Relaxed structures: Hg in Ni

A learned potential found and relaxed each structure, and DFT relaxed its atoms further wherever its forces called for that.

Bulk Ni with one Hg atom (HgNi107), relaxed in r2SCAN:
108
Lattice="10.4352 0 0 0 10.4352 0 0 0 10.4352" pbc="T T T"
Hg 0.001 0.003 0.006
Ni 3.481 0.003 0.006
Ni 6.956 0.003 0.006
Ni 5.219 1.744 0.006
Ni 1.809 1.81 0.006
Ni 8.629 1.81 0.006
Ni 0.001 3.482 0.006
Ni 3.501 3.502 0.006
Ni 6.937 3.502 0.006
Ni 1.743 5.22 0.006
Ni 5.219 5.22 0.006
Ni 8.695 5.22 0.006
Ni 3.501 6.938 0.006
Ni 6.937 6.938 0.006
Ni 0.001 6.958 0.006
Ni 1.809 8.63 0.006
Ni 8.629 8.63 0.006
Ni 5.219 8.696 0.006
Ni 5.219 0.003 1.747
Ni 0.001 5.22 1.747
Ni 1.809 0.003 1.813
Ni 8.629 0.003 1.813
Ni 0.001 1.81 1.813
Ni 3.495 1.752 1.755
Ni 6.943 1.752 1.755
Ni 1.75 3.496 1.755
Ni 5.219 3.486 1.751
Ni 8.687 3.496 1.755
Ni 3.485 5.22 1.751
Ni 6.952 5.22 1.751
Ni 1.75 6.944 1.755
Ni 8.687 6.944 1.755
Ni 5.219 6.954 1.751
Ni 0.001 8.63 1.813
Ni 3.495 8.689 1.755
Ni 6.943 8.689 1.755
Ni 0.001 0.003 3.486
Ni 3.501 0.003 3.505
Ni 6.937 0.003 3.505
Ni 5.219 1.748 3.49
Ni 1.75 1.752 3.499
Ni 8.687 1.752 3.499
Ni 0.001 3.502 3.505
Ni 3.484 3.485 3.489
Ni 6.953 3.485 3.489
Ni 1.747 5.22 3.49
Ni 5.219 5.22 3.488
Ni 8.691 5.22 3.49
Ni 0.001 6.938 3.505
Ni 3.484 6.955 3.489
Ni 6.953 6.955 3.489
Ni 1.75 8.689 3.499
Ni 5.219 8.692 3.49
Ni 8.687 8.689 3.499
Ni 1.743 0.003 5.223
Ni 5.219 0.003 5.223
Ni 8.695 0.003 5.223
Ni 0.001 1.744 5.223
Ni 3.485 1.748 5.223
Ni 6.952 1.748 5.223
Ni 1.747 3.486 5.223
Ni 5.219 3.485 5.223
Ni 8.691 3.486 5.223
Ni 0.001 5.22 5.223
Ni 3.484 5.22 5.223
Ni 6.954 5.22 5.223
Ni 1.747 6.954 5.223
Ni 5.219 6.955 5.223
Ni 8.691 6.954 5.223
Ni 0.001 8.696 5.223
Ni 3.485 8.692 5.223
Ni 6.952 8.692 5.223
Ni 3.501 0.003 6.942
Ni 6.937 0.003 6.942
Ni 1.75 1.752 6.948
Ni 8.687 1.752 6.948
Ni 0.001 3.502 6.942
Ni 0.001 6.938 6.942
Ni 1.75 8.689 6.948
Ni 8.687 8.689 6.948
Ni 0.001 0.003 6.961
Ni 5.219 1.748 6.957
Ni 3.484 3.485 6.958
Ni 6.953 3.485 6.958
Ni 1.747 5.22 6.957
Ni 5.219 5.22 6.959
Ni 8.691 5.22 6.957
Ni 3.484 6.955 6.958
Ni 6.953 6.955 6.958
Ni 5.219 8.692 6.957
Ni 1.809 0.003 8.633
Ni 8.629 0.003 8.633
Ni 0.001 1.81 8.633
Ni 0.001 8.63 8.633
Ni 5.219 0.003 8.699
Ni 3.495 1.752 8.692
Ni 6.943 1.752 8.692
Ni 1.75 3.496 8.692
Ni 5.219 3.486 8.695
Ni 8.687 3.496 8.692
Ni 0.001 5.22 8.699
Ni 3.485 5.22 8.695
Ni 6.952 5.22 8.695
Ni 1.75 6.944 8.692
Ni 8.687 6.944 8.692
Ni 5.219 6.954 8.695
Ni 3.495 8.689 8.692
Ni 6.943 8.689 8.692

A periodic bicrystal of Ni with high-angle grain boundaries, with one Hg atom (HgNi87), relaxed in r2SCAN:
88
Lattice="6.9568 0 0 0 7.7779 0 -0.029 1.4908 17.7698" pbc="T T T"
Ni 0.013 0.518 0.014
Ni 3.491 0.524 0.018
Ni 1.755 4.401 -0.001
Ni 5.228 4.401 -0.002
Ni 1.751 2.056 0.869
Ni 5.23 2.056 0.869
Ni 0.012 5.943 0.87
Ni 3.49 5.941 0.861
Ni 0.012 3.616 1.386
Ni 3.491 3.61 1.383
Ni 1.753 7.504 1.396
Ni 5.229 7.504 1.396
Ni 0.007 1.227 2.484
Ni 3.486 1.228 2.484
Ni 1.75 5.115 2.48
Ni 5.222 5.115 2.48
Ni 0.002 3.58 3.556
Ni 3.481 3.582 3.555
Ni 1.742 7.467 3.564
Ni 5.22 7.467 3.564
Ni 1.742 2.018 4.115
Ni 5.22 2.018 4.115
Ni 0.003 5.906 4.117
Ni 3.481 5.906 4.121
Ni 1.74 4.367 4.948
Ni 5.22 4.367 4.948
Ni 0.002 0.477 4.951
Ni 3.48 0.477 4.951
Ni 0.001 2.777 5.761
Ni 3.479 2.776 5.759
Ni 1.741 6.662 5.767
Ni 5.217 6.662 5.767
Ni 1.739 1.232 6.494
Ni 5.218 1.232 6.494
Ni 0 5.12 6.499
Ni 3.479 5.118 6.501
Ni 1.74 3.568 7.267
Ni 5.216 3.568 7.267
Ni 0 7.454 7.266
Ni 3.478 7.452 7.272
Ni -0.001 2.004 8.06
Ni 3.477 2.007 8.056
Ni 1.741 5.888 8.073
Ni 5.213 5.888 8.073
Ni -0.002 4.336 8.828
Ni 3.476 4.335 8.844
Ni 1.74 8.228 8.819
Ni 5.213 8.228 8.819
Ni 1.736 2.793 9.574
Ni 5.216 2.793 9.574
Ni -0.003 6.668 9.566
Ni 3.476 6.679 9.589
Ni -0.004 1.209 10.365
Ni 3.475 1.236 10.358
Ni 1.732 5.082 10.399
Ni 5.218 5.083 10.399
Ni 1.687 7.425 11.142
Ni 5.261 7.425 11.143
Ni 3.474 3.528 11.234
Ni -0.005 3.578 11.203
Ni 1.661 2.028 11.807
Ni 5.287 2.027 11.807
Ni 3.474 5.808 11.801
Ni -0.004 5.879 11.82
Ni 1.717 4.339 12.909
Ni 5.223 4.339 12.909
Ni -0.009 8.222 12.911
Hg 3.47 8.219 12.909
Ni 1.655 2.016 14.028
Ni 5.277 2.017 14.028
Ni 3.466 5.803 14.029
Ni -0.013 5.867 14.011
Ni 3.466 3.515 14.565
Ni -0.012 3.564 14.596
Ni 1.677 7.408 14.66
Ni 5.255 7.408 14.66
Ni 1.722 5.069 15.425
Ni 5.208 5.069 15.425
Ni -0.014 8.974 15.462
Ni 3.465 9.002 15.469
Ni 3.464 6.664 16.248
Ni 1.724 2.777 16.266
Ni 5.204 2.777 16.267
Ni -0.014 6.654 16.272
Ni 3.463 4.308 16.937
Ni -0.015 4.306 16.954
Ni 1.727 8.198 16.966
Ni 5.2 8.198 16.966

A periodic bicrystal of Ni with high-angle grain boundaries, with one Hg atom (HgNi87), relaxed in r2SCAN:
88
Lattice="6.9568 0 0 0 7.7779 0 -0.029 1.4908 17.7698" pbc="T T T"
Ni 0.013 0.437 0.026
Ni 1.753 4.317 0.013
Ni 5.229 4.317 0.013
Ni 1.753 1.976 0.842
Ni 5.227 1.976 0.842
Ni 0.011 5.867 0.866
Ni 3.49 5.864 0.872
Ni 0.012 3.526 1.393
Ni 3.491 3.525 1.397
Ni 1.759 7.426 1.398
Ni 5.222 7.426 1.398
Ni 0.007 1.205 2.485
Ni 3.486 1.205 2.482
Ni 1.744 5.089 2.489
Ni 5.227 5.089 2.489
Ni 0.003 3.61 3.569
Ni 3.481 3.609 3.569
Ni 1.741 7.502 3.569
Ni 5.221 7.502 3.569
Ni 1.743 2.046 4.121
Ni 5.22 2.046 4.121
Ni 0.003 5.935 4.117
Ni 3.481 5.935 4.116
Ni 0.002 0.516 4.961
Ni 3.48 0.515 4.961
Ni 1.741 4.403 4.961
Ni 5.219 4.403 4.961
Ni 0.001 2.818 5.777
Ni 3.479 2.818 5.777
Ni 1.74 6.709 5.772
Ni 5.219 6.709 5.772
Ni 1.74 1.279 6.516
Ni 5.218 1.279 6.516
Ni 0 5.169 6.51
Ni 3.479 5.169 6.51
Ni 1.74 3.616 7.285
Ni 5.217 3.616 7.285
Ni 0 7.509 7.282
Ni 3.478 7.507 7.283
Ni -0.001 2.055 8.091
Ni 3.477 2.055 8.088
Ni 1.738 5.949 8.077
Ni 5.217 5.949 8.077
Ni -0.002 4.397 8.841
Ni 3.477 4.398 8.847
Ni 1.739 8.288 8.859
Ni 5.214 8.288 8.858
Ni 1.741 2.85 9.599
Ni 5.212 2.849 9.599
Ni 3.476 6.745 9.591
Ni -0.002 6.752 9.586
Ni -0.003 1.262 10.431
Ni 3.475 1.277 10.428
Ni 1.737 5.162 10.392
Ni 5.214 5.162 10.391
Ni -0.004 3.608 11.185
Ni 3.475 3.621 11.222
Ni 1.751 7.51 11.235
Ni 5.196 7.51 11.233
Ni 1.733 2.073 11.846
Ni 5.217 2.072 11.845
Ni 3.475 5.936 11.812
Ni -0.005 5.969 11.789
Ni 1.603 4.482 12.799
Ni 5.338 4.477 12.797
Ni -0.01 8.141 12.889
Ni 3.471 8.255 12.914
Ni 1.571 1.794 14.016
Ni 5.361 1.794 14.016
Ni -0.013 5.821 14.018
Ni 3.465 5.967 13.994
Hg 3.467 3.42 14.231
Ni -0.013 3.492 14.55
Ni 1.692 7.345 14.591
Ni 5.239 7.345 14.591
Ni 1.716 5.034 15.429
Ni 5.213 5.034 15.428
Ni 3.464 8.832 15.409
Ni -0.014 8.867 15.517
Ni 1.705 2.678 16.25
Ni 5.222 2.678 16.25
Ni -0.015 6.575 16.271
Ni 3.463 6.564 16.272
Ni -0.016 4.225 16.938
Ni 3.463 4.218 16.941
Ni 1.739 8.101 16.964
Ni 5.187 8.102 16.964
Ni 3.462 1.924 17.755

A periodic bicrystal of Ni with high-angle grain boundaries, with one Hg atom (HgNi95), relaxed in r2SCAN:
96
Lattice="7.3788 0 0 0 7.3788 0 0 0 19.0574" pbc="T T T"
Ni 0.616 0.789 0.366
Ni 3.08 0.784 0.378
Ni 5.531 0.784 0.378
Ni 1.845 2.875 0.91
Ni 4.305 2.877 0.909
Ni 6.766 2.875 0.91
Ni 0.616 4.907 1.521
Ni 3.073 4.901 1.517
Ni 5.538 4.901 1.517
Ni 1.845 6.938 2.113
Ni 4.305 6.936 2.112
Ni 6.766 6.938 2.113
Ni 0.616 1.641 2.615
Ni 3.076 1.642 2.619
Ni 5.535 1.642 2.619
Ni 1.846 3.693 3.242
Ni 4.305 3.695 3.24
Ni 6.765 3.693 3.242
Ni 0.616 5.692 3.883
Ni 3.076 5.692 3.887
Ni 5.535 5.692 3.887
Ni 1.846 0.45 4.365
Ni 4.305 0.448 4.367
Ni 6.765 0.45 4.365
Ni 0.616 2.43 4.865
Ni 3.077 2.43 4.867
Ni 5.534 2.43 4.867
Ni 1.847 6.162 5.91
Ni 4.305 6.161 5.913
Ni 6.764 6.162 5.91
Ni 0.616 4.173 6.368
Ni 3.076 4.171 6.372
Ni 5.534 4.171 6.372
Ni 1.846 2.072 6.902
Ni 4.305 2.069 6.907
Ni 6.765 2.072 6.902
Ni 0.616 0.073 7.516
Ni 3.077 0.07 7.528
Ni 5.534 0.07 7.528
Ni 1.847 5.384 8.137
Ni 4.305 5.381 8.141
Ni 6.764 5.384 8.137
Ni 0.616 3.318 8.656
Ni 3.077 3.316 8.659
Ni 5.534 3.316 8.659
Ni 1.848 1.297 9.252
Ni 4.305 1.294 9.27
Ni 6.763 1.297 9.252
Ni 0.616 6.638 9.819
Ni 3.079 6.632 9.84
Ni 5.532 6.632 9.84
Ni 1.847 4.544 10.393
Ni 4.305 4.54 10.398
Ni 6.764 4.544 10.393
Ni 0.616 2.525 11.003
Ni 3.074 2.526 11.018
Ni 5.537 2.526 11.018
Ni 1.853 0.501 11.553
Ni 4.305 0.495 11.599
Ni 6.758 0.501 11.553
Ni 0.616 5.795 12.047
Ni 3.084 5.773 12.088
Ni 5.527 5.773 12.088
Ni 1.838 3.749 12.747
Ni 4.305 3.742 12.75
Ni 6.773 3.749 12.747
Ni 0.616 1.692 13.361
Ni 3.079 1.753 13.421
Ni 5.532 1.753 13.421
Ni 1.874 7.01 13.735
Ni 6.736 7.01 13.735
Ni 4.305 6.987 13.834
Ni 0.616 5.197 14.325
Ni 3.076 5.017 14.388
Ni 5.535 5.017 14.388
Ni 1.911 1.04 15.459
Ni 6.7 1.04 15.459
Ni 4.305 1.179 15.474
Hg 0.616 3.19 15.667
Ni 3.145 3.214 15.902
Ni 5.466 3.214 15.902
Ni 1.87 5.406 16.449
Ni 6.741 5.406 16.449
Ni 4.305 5.336 16.455
Ni 0.616 7.342 17.139
Ni 3.095 7.329 17.153
Ni 5.516 7.329 17.153
Ni 1.865 2.006 17.72
Ni 4.305 2.021 17.712
Ni 6.746 2.006 17.72
Ni 0.616 4.109 18.232
Ni 3.071 4.095 18.208
Ni 5.54 4.095 18.208
Ni 1.848 6.119 18.849
Ni 6.763 6.119 18.849
Ni 4.305 6.105 18.854

A periodic bicrystal of Ni with high-angle grain boundaries, with one Hg atom (HgNi95), relaxed in r2SCAN:
96
Lattice="7.3788 0 0 0 7.3788 0 0 0 19.0574" pbc="T T T"
Ni 0.615 0.851 0.313
Ni 3.077 0.851 0.313
Ni 5.535 0.852 0.322
Ni 1.846 2.943 0.864
Ni 4.308 2.943 0.863
Ni 6.763 2.943 0.863
Ni 0.616 4.99 1.449
Ni 3.076 4.99 1.449
Ni 5.535 4.995 1.443
Ni 1.846 7.004 2.058
Ni 4.304 7.009 2.072
Ni 6.767 7.009 2.072
Ni 0.614 1.704 2.559
Ni 3.078 1.704 2.559
Ni 5.535 1.704 2.578
Ni 4.319 3.794 3.15
Ni 6.751 3.794 3.15
Ni 1.846 3.782 3.161
Ni 5.535 5.775 3.842
Ni 0.619 5.769 3.856
Ni 3.073 5.769 3.856
Ni 1.846 0.516 4.302
Ni 4.307 0.508 4.354
Ni 6.763 0.508 4.354
Ni 0.555 2.57 4.745
Ni 3.137 2.57 4.745
Ni 5.535 2.523 4.808
Ni 1.846 6.193 5.916
Ni 4.319 6.166 5.904
Ni 6.752 6.166 5.904
Ni 5.535 4.147 6.413
Ni 0.594 4.204 6.375
Ni 3.098 4.204 6.375
Hg 1.846 1.877 6.796
Ni 4.376 1.991 6.872
Ni 6.695 1.991 6.872
Ni 0.555 7.273 7.647
Ni 3.136 7.273 7.647
Ni 5.535 7.361 7.585
Ni 1.846 5.286 8.184
Ni 4.32 5.283 8.186
Ni 6.751 5.283 8.186
Ni 0.596 3.249 8.721
Ni 3.096 3.249 8.721
Ni 5.535 3.228 8.696
Ni 4.306 1.208 9.304
Ni 6.764 1.208 9.304
Ni 1.846 1.183 9.358
Ni 0.614 6.528 9.916
Ni 3.077 6.528 9.916
Ni 5.535 6.549 9.894
Ni 1.846 4.461 10.455
Ni 4.312 4.466 10.46
Ni 6.759 4.466 10.46
Ni 0.614 2.432 11.046
Ni 3.077 2.432 11.046
Ni 5.535 2.43 11.038
Ni 4.305 0.399 11.636
Ni 6.766 0.399 11.636
Ni 1.846 0.394 11.653
Ni 0.616 5.71 12.165
Ni 3.076 5.71 12.165
Ni 5.535 5.715 12.155
Ni 1.846 3.653 12.774
Ni 4.307 3.653 12.776
Ni 6.764 3.653 12.776
Ni 5.535 1.649 13.385
Ni 0.615 1.651 13.389
Ni 3.077 1.651 13.389
Ni 1.846 6.927 13.932
Ni 4.305 6.93 13.926
Ni 6.766 6.93 13.926
Ni 0.616 4.938 14.389
Ni 3.076 4.938 14.389
Ni 5.535 4.944 14.386
Ni 1.846 1.3 15.426
Ni 4.307 1.299 15.425
Ni 6.763 1.299 15.425
Ni 0.616 3.277 15.934
Ni 3.076 3.277 15.934
Ni 5.535 3.28 15.93
Ni 1.846 5.409 16.41
Ni 4.306 5.412 16.409
Ni 6.765 5.412 16.409
Ni 0.617 0.031 17.045
Ni 3.075 0.031 17.045
Ni 5.535 0.032 17.05
Ni 1.846 2.086 17.674
Ni 4.307 2.086 17.674
Ni 6.764 2.086 17.674
Ni 0.615 4.169 18.184
Ni 3.076 4.169 18.184
Ni 5.535 4.171 18.181
Ni 1.846 6.201 18.774
Ni 4.305 6.204 18.774
Ni 6.766 6.204 18.774

A periodic bicrystal of Ni with high-angle grain boundaries, with one Hg atom (HgNi95), relaxed in r2SCAN:
96
Lattice="7.3788 0 0 0 7.3788 0 0 0 19.0574" pbc="T T T"
Ni 0.616 0.832 0.318
Ni 3.076 0.832 0.318
Ni 5.535 0.833 0.321
Ni 1.846 2.907 0.884
Ni 4.306 2.908 0.887
Ni 6.764 2.908 0.887
Ni 0.616 4.941 1.465
Ni 3.076 4.941 1.465
Ni 5.535 4.941 1.469
Ni 1.846 6.986 2.049
Ni 4.306 6.983 2.049
Ni 6.764 6.983 2.049
Ni 0.615 1.669 2.592
Ni 3.076 1.669 2.592
Ni 5.535 1.669 2.599
Ni 1.846 3.719 3.208
Ni 4.305 3.722 3.217
Ni 6.765 3.722 3.217
Ni 0.629 5.742 3.781
Ni 3.063 5.742 3.781
Ni 5.535 5.74 3.794
Ni 1.846 0.462 4.347
Ni 4.302 0.452 4.338
Ni 6.768 0.452 4.338
Ni 0.618 2.447 4.848
Ni 3.074 2.447 4.848
Ni 5.535 2.443 4.863
Ni 4.241 6.008 5.789
Ni 6.83 6.008 5.789
Ni 1.846 6.107 5.864
Ni 0.653 4.131 6.422
Ni 3.039 4.131 6.422
Ni 5.535 4.147 6.412
Ni 1.846 2.031 6.907
Ni 4.246 2.169 6.925
Ni 6.825 2.169 6.925
Hg 5.535 0.075 7.373
Ni 0.682 0.016 7.523
Ni 3.009 0.016 7.523
Ni 4.278 5.299 8.171
Ni 6.793 5.299 8.171
Ni 1.846 5.351 8.171
Ni 0.634 3.28 8.722
Ni 3.058 3.28 8.722
Ni 5.535 3.277 8.718
Ni 1.846 1.245 9.286
Ni 4.278 1.266 9.332
Ni 6.792 1.266 9.332
Ni 0.613 6.588 9.874
Ni 3.079 6.588 9.874
Ni 5.535 6.569 9.913
Ni 1.846 4.522 10.453
Ni 4.304 4.508 10.452
Ni 6.766 4.508 10.452
Ni 0.622 2.476 11.048
Ni 3.069 2.476 11.048
Ni 5.535 2.476 11.047
Ni 1.846 0.438 11.625
Ni 4.305 0.441 11.634
Ni 6.765 0.441 11.634
Ni 5.535 5.746 12.163
Ni 0.614 5.754 12.15
Ni 3.078 5.754 12.15
Ni 1.846 3.693 12.769
Ni 4.305 3.69 12.778
Ni 6.766 3.69 12.778
Ni 0.617 1.688 13.401
Ni 3.075 1.688 13.401
Ni 5.535 1.685 13.399
Ni 1.846 6.957 13.905
Ni 4.305 6.956 13.912
Ni 6.766 6.956 13.912
Ni 0.618 4.973 14.392
Ni 3.074 4.973 14.392
Ni 5.535 4.971 14.395
Ni 1.846 1.281 15.436
Ni 4.306 1.284 15.437
Ni 6.765 1.284 15.437
Ni 0.616 3.268 15.917
Ni 3.076 3.268 15.917
Ni 5.535 3.269 15.92
Ni 1.846 5.384 16.427
Ni 4.305 5.384 16.429
Ni 6.765 5.384 16.429
Ni 0.616 0.008 17.058
Ni 3.076 0.008 17.058
Ni 5.535 0.008 17.059
Ni 1.846 2.07 17.675
Ni 4.306 2.071 17.677
Ni 6.765 2.071 17.677
Ni 0.616 4.138 18.195
Ni 3.075 4.138 18.195
Ni 5.535 4.139 18.197
Ni 1.846 6.17 18.787
Ni 4.306 6.17 18.787
Ni 6.765 6.17 18.787

A periodic bicrystal of Ni with high-angle grain boundaries, with one Hg atom (HgNi99), relaxed in r2SCAN:
100
Lattice="7.3788 -2.4596 0 2.4596 7.3788 0 0 0 17.9104" pbc="T T T"
Ni 0.503 0.25 0.028
Ni 2.954 0.263 0.035
Ni 5.406 0.276 0.028
Ni 7.886 0.271 0.028
Ni 2.944 2.715 0.036
Ni 5.421 2.713 0.036
Ni 7.873 2.722 0.035
Ni 2.947 5.192 0.036
Ni 5.424 5.189 0.036
Ni 7.86 5.174 0.028
Ni 6.644 -0.967 1.715
Ni 4.184 3.952 1.724
Ni 4.173 -0.952 1.779
Ni 1.735 1.477 1.779
Ni 4.167 1.479 1.781
Ni 6.659 1.503 1.779
Ni 6.657 3.935 1.781
Ni 9.088 3.942 1.779
Ni 1.711 3.97 1.781
Ni 4.201 6.425 1.781
Ni 7.876 0.204 3.448
Ni 0.435 0.26 3.448
Ni 5.473 0.265 3.448
Ni 5.355 2.718 3.449
Ni 2.949 2.781 3.449
Ni 5.419 5.123 3.449
Ni 3.013 5.187 3.449
Ni 7.871 5.241 3.448
Ni 2.954 0.263 3.664
Ni 7.873 2.722 3.664
Ni 6.644 -0.967 5.313
Ni 4.184 3.952 5.308
Ni 1.275 -0.021 5.528
Ni 4.633 0.547 5.528
Ni 8.157 1.044 5.528
Ni 2.669 1.938 5.528
Ni 6.198 2.438 5.528
Ni 7.589 4.401 5.528
Ni 2.169 5.467 5.528
Ni 5.699 5.967 5.528
Ni 4.941 -1.206 7.199
Ni 6.404 0.736 7.199
Ni 0.967 1.732 7.199
Ni 4.423 2.25 7.194
Ni 2.482 3.713 7.194
Ni 5.886 4.192 7.194
Ni 9.342 4.709 7.199
Ni 3.945 5.654 7.194
Ni 2.954 0.263 7.258
Ni 7.873 2.722 7.258
Ni 1.222 0.011 8.943
Ni 4.686 0.515 8.943
Ni 8.125 0.991 8.943
Ni 2.713 2.003 8.942
Ni 6.133 2.481 8.942
Ni 4.184 3.952 8.943
Ni 7.621 4.454 8.943
Ni 2.235 5.423 8.942
Ni 5.655 5.901 8.942
Ni 6.644 -0.967 8.953
Ni 2.954 0.263 10.647
Ni 7.873 2.722 10.647
Ni 4.901 -1.216 10.663
Ni 6.395 0.776 10.663
Ni 1.007 1.741 10.663
Ni 4.409 2.251 10.702
Ni 2.483 3.728 10.702
Ni 5.885 4.177 10.702
Ni 9.352 4.669 10.663
Ni 3.959 5.653 10.702
Ni 1.356 -0.081 12.424
Ni 4.552 0.607 12.424
Ni 8.217 1.124 12.424
Ni 2.648 1.966 12.391
Ni 6.17 2.416 12.391
Ni 7.53 4.321 12.424
Ni 2.198 5.488 12.391
Ni 5.72 5.938 12.391
Hg 6.644 -0.967 12.645
Ni 4.184 3.952 12.619
Ni 2.954 0.263 14.298
Ni 7.873 2.722 14.298
Ni 5.359 2.725 14.496
Ni 2.956 2.777 14.496
Ni 5.411 5.128 14.496
Ni 3.009 5.18 14.496
Ni 0.493 0.231 14.567
Ni 5.415 0.294 14.567
Ni 7.905 0.262 14.567
Ni 7.842 5.183 14.567
Ni 4.161 -0.953 16.197
Ni 6.644 -0.967 16.246
Ni 1.747 1.479 16.197
Ni 4.163 1.496 16.2
Ni 6.657 1.515 16.197
Ni 6.64 3.931 16.2
Ni 9.089 3.93 16.197
Ni 1.728 3.974 16.2
Ni 4.184 3.952 16.246
Ni 4.205 6.408 16.2
